Relaxed surfaces of GaNi11Ge6O24 (P-3m1)

Miller indices refer to the conventional cell with roughly a = 5.8 Å, c = 14.2 Å. A slab's termination, or an adsorbate's site, needn't be the most stable one. Unless it was free, the lattice is the bulk crystal's, which may come from another functional.

A (01-12) slab (3 Ga, 18 Ge, 33 Ni and 72 O atoms, net moment 63 μB), relaxed in r2SCAN with the first 45 atoms held:
126
Lattice="5.8097 0 0 0 17.5394 0 0 0 26.3197" pbc="T T F"
Ge 2.905 4.415 11.088
Ge 2.905 10.229 11.111
Ge 2.905 16.12 11.08
Ga 0 0 12.133
O 1.418 1.422 12.136
O 4.391 1.422 12.136
Ni 0 2.959 12.107
O 1.455 4.393 12.126
O 4.355 4.393 12.126
Ni 0 5.856 12.126
O 1.449 7.311 12.129
O 4.361 7.311 12.129
Ni 0 8.77 12.133
O 1.449 10.229 12.137
O 4.361 10.229 12.137
Ni 0 11.683 12.14
O 1.455 13.146 12.141
O 4.355 13.146 12.141
O 1.418 16.117 12.13
O 4.391 16.117 12.13
Ni 0 14.58 12.159
Ge 2.905 1.419 13.187
Ge 2.905 7.31 13.155
Ge 2.905 13.124 13.178
O 0 17.526 14.142
O 0 2.927 14.178
O 2.905 2.9 14.245
Ni 1.453 4.403 14.168
Ni 4.356 4.403 14.168
O 0 5.839 14.19
O 2.905 5.847 14.181
O 0 8.759 14.188
O 2.905 8.757 14.194
Ni 1.452 10.213 14.194
Ni 4.357 10.213 14.194
O 0 11.669 14.193
O 2.905 11.667 14.199
O 0 14.579 14.207
O 2.905 14.587 14.198
Ni 1.452 16.023 14.219
Ni 4.358 16.023 14.219
O 2.905 17.499 14.209
Ge 0 1.467 15.201
Ge 0 7.302 15.209
Ge 0 13.116 15.232
Ge 0 7.342 6.928
O 1.52 4.353 8.046
O 4.29 4.353 8.046
O 1.494 7.332 8.007
O 4.316 7.332 8.007
O 1.521 10.328 8.045
O 4.289 10.328 8.045
Ni 2.905 0.06 8.083
O 1.696 1.563 8.08
O 4.113 1.563 8.08
Ni 2.905 2.923 8.1
Ni 2.905 5.802 8.105
Ni 2.905 8.882 8.108
Ni 2.905 11.774 8.116
O 1.693 13.149 8.105
O 4.117 13.149 8.105
O 1.533 16.056 8.077
O 4.277 16.056 8.077
Ga 2.905 14.633 8.185
Ge 0 4.345 8.979
Ge 0 10.318 8.985
Ge 0 16.041 8.994
Ni 1.44 1.499 10
Ni 4.37 1.499 10
O 0 5.828 10.036
O 0 8.82 10.025
O 2.905 0.039 10.124
O 0 2.921 10.08
O 2.905 2.934 10.143
O 2.905 5.889 10.101
Ni 1.43 7.332 10.05
Ni 4.38 7.332 10.05
O 2.905 8.76 10.1
O 0 11.721 10.092
O 2.905 11.702 10.138
Ni 1.437 13.138 10.076
Ni 4.373 13.138 10.076
O 0 14.622 10.084
O 0 17.519 10.106
O 2.905 14.635 10.159
O 1.475 1.498 16.191
O 4.335 1.498 16.191
O 1.483 4.322 16.22
O 4.326 4.322 16.22
Ni 2.905 5.843 16.229
O 1.462 7.273 16.219
O 4.348 7.273 16.219
O 1.451 10.178 16.25
O 4.359 10.178 16.25
O 1.461 13.077 16.217
O 4.348 13.077 16.217
Ga 2.905 2.899 16.258
Ni 2.905 8.754 16.258
Ni 2.905 11.632 16.257
Ni 2.905 14.57 16.334
O 1.441 16.029 16.274
O 4.368 16.029 16.274
Ni 2.905 17.426 16.379
Ge 0 4.324 17.306
Ge 0 10.204 17.31
Ge 0 16.001 17.381
Ni 1.413 1.38 18.249
Ni 4.397 1.38 18.249
O 2.905 2.947 18.187
Ni 1.393 7.288 18.211
Ni 4.417 7.288 18.211
Ni 1.43 13.081 18.232
Ni 4.379 13.081 18.232
O 2.905 0.249 18.272
O 0 2.889 18.308
O 0 5.809 18.257
O 2.905 5.865 18.275
O 0 8.718 18.306
O 2.905 8.655 18.307
O 2.905 11.585 18.304
O 0 11.651 18.326
O 2.905 14.228 18.251
O 0 14.468 18.28
O 0 17.533 18.27
Ge 2.905 4.384 19.346
Ge 2.905 10.148 19.411

A (01-12) slab (3 Ga, 18 Ge, 33 Ni and 72 O atoms, net moment 61.4 μB), relaxed in r2SCAN with the first 42 atoms held:
126
Lattice="5.8097 0 0 0 17.5394 0 0 0 25.3468" pbc="T T F"
Ge 2.905 1.419 11.142
Ge 2.905 7.31 11.111
Ge 2.905 13.124 11.134
O 0 2.927 12.134
Ni 1.453 4.403 12.124
Ni 4.356 4.403 12.124
O 0 5.839 12.145
O 2.905 5.847 12.136
O 0 8.759 12.144
O 2.905 8.757 12.15
Ni 1.452 10.213 12.149
Ni 4.357 10.213 12.149
O 0 11.669 12.149
O 0 17.526 12.098
O 2.905 2.9 12.201
O 2.905 11.667 12.154
O 0 14.579 12.162
O 2.905 14.587 12.153
Ni 1.452 16.023 12.174
Ni 4.358 16.023 12.174
O 2.905 17.499 12.165
Ge 0 1.467 13.156
Ge 0 7.302 13.164
Ge 0 13.116 13.188
O 1.486 1.464 14.206
O 4.323 1.464 14.206
Ga 2.905 2.887 14.21
O 1.486 4.309 14.213
O 4.323 4.309 14.213
Ni 2.905 5.846 14.183
O 1.45 7.28 14.202
O 4.36 7.28 14.202
Ni 2.905 8.743 14.203
O 1.456 10.197 14.205
O 4.354 10.197 14.205
Ni 2.905 11.656 14.21
O 1.456 13.115 14.214
O 4.354 13.115 14.214
Ni 2.905 14.57 14.216
O 1.45 16.033 14.217
O 4.36 16.033 14.217
Ni 2.905 17.467 14.236
Ge 0 4.409 6.933
Ge 0 10.242 6.952
Ge 0 16.092 7.006
O 2.905 0.02 8.031
Ni 1.51 1.511 8.048
Ni 4.3 1.511 8.048
O 0 2.916 8.02
O 2.905 2.949 8.008
O 0 5.893 8.023
O 2.905 5.873 8.013
O 0 8.742 8.022
O 2.905 8.77 8.009
O 0 11.74 8.031
O 2.905 11.706 8.024
O 0 0.065 8.146
Ni 1.507 7.325 8.102
Ni 4.303 7.325 8.102
Ni 1.507 13.148 8.125
Ni 4.302 13.148 8.125
O 0 14.594 8.058
O 2.905 14.622 8.075
Ge 2.905 4.407 9.009
Ge 2.905 10.231 9.025
Ge 2.905 16.107 9.024
O 1.421 1.431 10.142
O 4.388 1.431 10.142
Ni 0 2.962 10.05
O 1.454 4.384 10.079
O 4.356 4.384 10.079
Ni 0 5.848 10.076
O 1.442 7.303 10.096
O 4.368 7.303 10.096
Ni 0 8.776 10.083
O 1.449 10.226 10.075
O 4.361 10.226 10.075
Ni 0 11.673 10.093
O 1.442 13.15 10.117
O 4.368 13.15 10.117
Ni 0 14.584 10.119
O 1.417 16.125 10.097
O 4.392 16.125 10.097
Ga 0 17.537 10.091
Ge 0 4.299 15.248
Ge 0 10.197 15.226
Ge 0 16.005 15.257
O 0 2.838 16.196
O 2.905 2.908 16.224
O 0 5.795 16.157
O 2.905 5.817 16.239
O 0 8.719 16.186
O 0 11.659 16.195
O 0 14.534 16.201
O 0 17.494 16.182
Ni 1.477 7.309 16.278
Ni 4.333 7.309 16.278
O 2.905 8.751 16.273
O 2.905 11.636 16.292
Ni 1.474 13.093 16.31
Ni 4.336 13.093 16.31
O 2.905 14.568 16.292
O 2.905 17.458 16.278
Ni 1.475 1.361 16.359
Ni 4.334 1.361 16.359
Ge 2.905 4.394 17.34
Ge 2.905 10.188 17.377
Ge 2.905 16.01 17.389
Ga 0 5.805 18.145
O 1.371 4.384 18.243
O 4.438 4.384 18.243
O 1.21 7.299 18.231
O 4.6 7.299 18.231
Ni 0 8.691 18.215
Ni 0 11.639 18.214
O 1.176 13.062 18.245
O 4.634 13.062 18.245
Ni 0 14.521 18.225
Ni 0 17.46 18.237
O 1.215 1.271 18.265
O 4.595 1.271 18.265
Ni 0 2.8 18.257
O 1.342 10.18 18.263
O 4.467 10.18 18.263
O 1.347 15.992 18.267
O 4.463 15.992 18.267

A (10-10) slab (3 Ga, 18 Ge, 33 Ni and 72 O atoms, net moment 65 μB), relaxed in r2SCAN:
126
Lattice="5.8097 0 0 0 14.3656 0 0 0 29.074" pbc="T T F"
Ni 1.933 9.011 6.895
O 1.329 10.799 6.965
O 4.221 10.848 6.952
Ge 5.754 13.8 7.649
O 0.207 8.563 7.692
Ge 5.612 10.301 7.779
Ni 2.813 11.801 7.806
O 5.782 1.231 8.012
O 3.155 8.291 8.007
O 2.878 1.299 8.111
Ni 0.036 4.831 8.264
O 1.489 5.927 8.579
O 4.379 5.895 8.6
O 1.469 13.158 8.71
O 4.251 13.17 8.722
Ni 1.404 2.29 8.771
Ni 4.358 2.291 8.774
Ni 0.037 7.332 9.246
Ga 2.862 14.31 9.363
O 2.89 3.594 9.483
Ge 2.926 5.39 9.453
O 5.742 10.8 9.54
O 5.797 3.505 9.606
Ge 2.944 8.957 9.569
O 2.865 10.755 9.572
Ni 1.407 11.939 10.325
Ni 4.317 11.951 10.336
O 1.442 8.364 10.359
O 4.429 8.362 10.382
O 1.457 1.158 10.46
O 4.312 1.161 10.462
O 0.009 5.975 11.14
Ge 5.787 0.546 11.224
Ni 2.891 2.419 11.207
O 2.915 5.981 11.154
Ni 0.008 9.572 11.165
O 5.781 13.149 11.231
O 2.869 13.207 11.181
Ge 5.804 4.222 11.257
Ni 1.451 7.17 11.98
Ni 4.378 7.168 11.989
O 1.439 10.776 12.045
O 4.344 10.772 12.041
O 1.452 3.59 12.06
O 4.344 3.59 12.057
Ge 2.883 13.807 12.845
O 2.889 1.217 12.911
Ni 2.902 4.813 12.853
O 0.01 8.367 12.861
O 2.907 8.368 12.853
Ge 2.894 10.145 12.852
Ni 5.792 11.922 12.858
O 5.793 1.158 12.95
Ni 1.443 2.438 13.725
Ni 4.34 2.439 13.724
O 1.453 5.988 13.688
O 4.356 5.988 13.69
O 1.407 13.213 13.715
O 4.362 13.212 13.711
Ga 5.789 0 14.537
O 2.892 3.602 14.54
O 5.799 3.612 14.538
Ge 0 5.413 14.545
Ni 2.903 7.183 14.537
Ge 0 8.952 14.529
O 2.892 10.763 14.534
O 5.799 10.753 14.536
Ni 1.443 11.927 15.349
Ni 4.34 11.926 15.35
O 1.407 1.153 15.359
O 4.362 1.154 15.363
O 1.453 8.378 15.386
O 4.356 8.378 15.384
O 5.793 13.208 16.124
Ge 2.883 0.558 16.229
Ni 5.792 2.443 16.216
Ge 2.894 4.22 16.222
O 0.01 5.998 16.213
O 2.907 5.998 16.221
Ni 2.902 9.553 16.221
O 2.889 13.149 16.163
O 1.439 3.589 17.029
O 4.344 3.594 17.033
O 1.452 10.776 17.014
O 4.344 10.776 17.017
Ni 1.451 7.196 17.094
Ni 4.378 7.197 17.085
O 5.781 1.217 17.843
Ge 5.804 10.144 17.817
O 2.869 1.158 17.894
Ni 0.008 4.793 17.909
O 0.009 8.391 17.934
O 2.915 8.385 17.92
Ni 2.891 11.947 17.867
Ge 5.787 13.82 17.85
O 1.457 13.208 18.614
O 4.312 13.204 18.612
Ni 1.407 2.427 18.749
Ni 4.317 2.414 18.738
O 1.442 6.001 18.715
O 4.429 6.004 18.692
O 2.865 3.611 19.502
O 5.742 3.565 19.534
Ge 2.944 5.409 19.505
O 5.797 10.861 19.468
Ge 2.926 8.975 19.621
O 2.89 10.772 19.591
Ga 2.862 0.056 19.711
Ni 0.037 7.033 19.828
Ni 1.404 12.076 20.303
Ni 4.358 12.074 20.3
O 1.469 1.208 20.364
O 4.251 1.196 20.352
O 1.489 8.438 20.495
O 4.379 8.471 20.474
Ni 0.036 9.535 20.81
O 2.878 13.066 20.963
O 3.155 6.075 21.067
O 5.782 13.134 21.062
Ni 2.813 2.565 21.268
Ge 5.612 4.065 21.295
Ge 5.754 0.565 21.425
O 0.207 5.802 21.382
O 4.221 3.518 22.122
O 1.329 3.566 22.109
Ni 1.933 5.354 22.179

A (01-13) slab (3 Ga, 18 Ge, 33 Ni and 72 O atoms, net moment 60.7 μB), relaxed in r2SCAN with the first 45 atoms held:
126
Lattice="5.8097 0 0 -2.9048 20.8375 0 0 0 24.2189" pbc="T T F"
Ge 2.905 9.825 10.292
Ni 0 14.298 10.459
Ge 2.905 18.792 10.6
O 0 2.491 10.699
O 2.905 2.486 10.709
O -1.455 12.888 10.724
O 1.455 12.888 10.724
Ni 1.452 1.074 10.972
Ni 4.358 1.074 10.972
Ni 0 11.454 11.012
O 1.449 10.028 11.298
O 4.361 10.028 11.298
O 0 20.467 11.273
O 2.905 20.453 11.345
Ge 2.905 4.122 11.419
Ni 0 8.596 11.582
Ge 2.905 13.071 11.746
O 0 17.577 11.819
O 1.449 7.165 11.866
O 4.361 7.165 11.866
O 2.905 17.564 11.891
Ni 0 5.739 12.152
Ni -1.452 16.119 12.192
Ni 1.452 16.119 12.192
O 1.455 4.305 12.44
O 4.355 4.305 12.44
O 0 14.701 12.466
O 2.905 14.707 12.455
Ge 0 19.238 12.564
Ni 0 2.895 12.706
Ge 2.905 7.368 12.873
O 1.418 1.395 13.038
O 4.391 1.395 13.038
O 0 11.845 13.028
O 2.905 11.845 13.034
Ga 0 0 13.316
Ni -1.452 10.419 13.316
Ni 1.452 10.419 13.316
O 0 8.992 13.599
O 2.905 8.992 13.605
O -1.486 19.442 13.594
O 1.486 19.442 13.594
Ge 0 13.469 13.76
Ni 2.905 17.942 13.927
Ge 2.905 1.6 14.068
Ge 0 15.141 7.09
O 1.44 9.187 7.187
O 4.37 9.187 7.187
Ni 2.905 10.336 7.273
O 0 19.378 7.355
O 2.905 19.563 7.379
Ni 2.905 7.723 7.585
Ni -1.485 18.247 7.607
Ni 1.485 18.247 7.607
O 2.905 16.761 7.821
Ge 0 0.436 7.886
O 1.702 6.307 7.923
O 4.108 6.307 7.923
O 0 16.738 7.973
Ni 2.905 4.968 8.216
Ge 0 9.381 8.2
O 1.515 3.58 8.426
O 4.295 3.58 8.426
O 0 13.885 8.434
O 2.905 13.933 8.446
Ni 2.905 2.181 8.73
O 0 11.104 8.837
Ni -1.482 12.546 8.76
Ni 1.482 12.546 8.76
O 1.485 0.682 8.964
O 4.324 0.682 8.964
O 2.905 11.126 9.003
Ge 2.905 15.577 9.105
Ni 0 20.106 9.147
Ge 0 3.76 9.354
O 0 8.217 9.533
O 2.905 8.25 9.539
O -1.428 18.556 9.637
O 1.428 18.556 9.637
Ni 1.446 6.76 9.821
Ni 4.364 6.76 9.821
Ga 0 17.18 9.865
O 0 5.366 10.135
O 2.905 5.368 10.18
O -1.421 15.781 10.157
O 1.421 15.781 10.157
O 2.905 6.105 14.097
O 0 6.115 14.152
O -1.442 16.574 14.166
O 1.442 16.574 14.166
Ni 1.44 4.717 14.46
Ni 4.369 4.717 14.46
Ni 2.905 15.142 14.473
O 2.905 3.241 14.638
O 0 3.294 14.672
O -1.47 13.721 14.696
O 1.47 13.721 14.696
Ge 0 7.718 14.955
Ni 2.905 12.243 15.133
O 2.905 0.303 15.237
Ge 0 16.772 15.235
O 0 0.382 15.295
O -1.487 10.807 15.357
O 1.487 10.807 15.357
Ni 2.905 9.271 15.583
Ni -1.407 19.826 15.592
Ni 1.407 19.826 15.592
O 1.519 7.865 15.871
O 4.29 7.865 15.871
O 0 18.409 15.909
O 2.905 18.466 15.902
Ge 0 2.177 16.09
Ni 2.905 6.414 16.097
O 1.713 5.068 16.365
O 4.096 5.068 16.365
Ge 0 11.103 16.403
O 0 15.543 16.493
O 2.905 15.615 16.457
Ga 2.905 3.507 16.62
Ni -1.436 14.137 16.674
Ni 1.436 14.137 16.674
O 0 12.838 16.921
O 2.905 13 16.927
O 1.484 2.295 16.95
O 4.325 2.295 16.95
Ge 2.905 17.233 17.288

A (01-11) slab (3 Ga, 18 Ge, 33 Ni and 72 O atoms, net moment 62.3 μB), relaxed in r2SCAN with the first 51 atoms held:
126
Lattice="5.8097 0 0 -2.9048 15.2212 0 0 0 28.238" pbc="T T F"
Ni 2.905 7.302 11.342
Ni -1.452 14.86 11.36
Ni 1.452 14.86 11.36
Ge 0 11.787 11.549
O 2.905 1.107 11.694
O -1.456 8.702 11.739
O 1.456 8.702 11.739
O 0 1.062 11.751
Ni 2.905 10.105 12.138
O 2.905 3.927 12.524
O -1.456 11.509 12.537
O 1.456 11.509 12.537
O 0 3.883 12.582
Ge 0 8.424 12.727
Ni 1.452 5.351 12.915
Ni 4.358 5.351 12.915
Ni 2.905 12.908 12.933
Ge 2.905 2.245 13.114
O 0 6.737 13.317
O 2.905 6.727 13.324
O -1.45 14.316 13.33
O 1.45 14.316 13.33
Ni 0 0.471 13.736
O 1.418 1.958 14.124
O 4.391 1.958 14.124
O 0 9.535 14.119
O 2.905 9.538 14.113
Ge 0 14.014 14.323
Ga 0 3.326 14.512
Ni -1.452 10.937 14.512
Ni 1.452 10.937 14.512
Ge 2.905 7.86 14.701
O 1.418 4.695 14.9
O 4.391 4.695 14.9
O 0 12.335 14.911
O 2.905 12.338 14.905
Ni 0 6.182 15.288
O 1.455 7.557 15.694
O 4.355 7.557 15.694
O 0 15.147 15.7
O 2.905 15.137 15.706
Ge 2.905 4.407 15.91
Ni 1.452 1.302 16.109
Ni 4.358 1.302 16.109
Ni 0 8.965 16.091
Ge 2.905 13.45 16.297
O 0 2.77 16.442
O 2.905 2.725 16.499
O -1.449 10.365 16.487
O 1.449 10.365 16.487
Ni 0 11.768 16.886
O 1.392 7.117 7.105
O 4.418 7.117 7.105
Ni 0 8.33 7.52
Ge 2.905 6.907 7.911
O -1.17 9.747 7.89
O 1.17 9.747 7.89
O 0 2.427 7.988
O 2.905 2.562 8.019
Ge 0 0.586 8.178
Ni 1.426 3.722 8.307
Ni 4.384 3.722 8.307
Ni 0 11.111 8.271
O 2.905 5.095 8.525
O -1.378 12.526 8.609
O 1.378 12.526 8.609
O 0 4.956 8.675
Ni 0 13.914 9.033
O 1.535 0.259 9.392
O 4.274 0.259 9.392
O 2.905 7.895 9.446
O 0 7.831 9.486
Ge 2.905 12.298 9.495
Ga 2.905 1.606 9.622
Ni -1.46 9.25 9.752
Ni 1.46 9.25 9.752
Ge 0 6.145 9.957
O 0 10.635 10.233
O 2.905 10.642 10.171
O 1.493 3.047 10.258
O 4.317 3.047 10.258
Ni 2.905 4.533 10.526
O 2.905 13.461 10.927
O 1.456 5.872 10.983
O 4.354 5.872 10.983
O 0 13.486 11.006
Ge 0 2.736 11.153
O 2.905 5.543 17.271
O 0 5.586 17.251
O -1.439 13.167 17.266
O 1.439 13.167 17.266
Ge 2.905 10.067 17.437
Ni 1.452 6.979 17.699
Ni 4.358 6.979 17.699
Ni 0 14.576 17.691
Ge 0 3.918 17.864
O 1.448 0.739 18.051
O 4.361 0.739 18.051
O 0 8.409 18.085
O 2.905 8.416 18.075
Ni 2.905 2.127 18.469
O 1.486 3.586 18.761
O 4.324 3.586 18.761
O 2.905 11.267 18.795
O 0 11.245 18.96
Ge 0 0.454 19.088
Ni -1.482 12.669 19.213
Ni 1.482 12.669 19.213
Ga 2.905 5.03 19.431
Ge 0 9.511 19.5
O 1.553 6.388 19.627
O 4.257 6.388 19.627
O 0 13.955 19.644
O 2.905 13.984 19.647
Ni 2.905 7.847 20.025
O 2.905 1.508 20.401
O 0 1.54 20.454
O -1.442 9.259 20.487
O 1.442 9.259 20.487
Ni 2.905 10.443 20.504
Ni 1.408 2.97 20.721
Ni 4.402 2.97 20.721
O 2.905 4.133 21.035
Ge 0 6.089 20.97
O 0 4.273 21.054
Ge 0 15.09 21.123
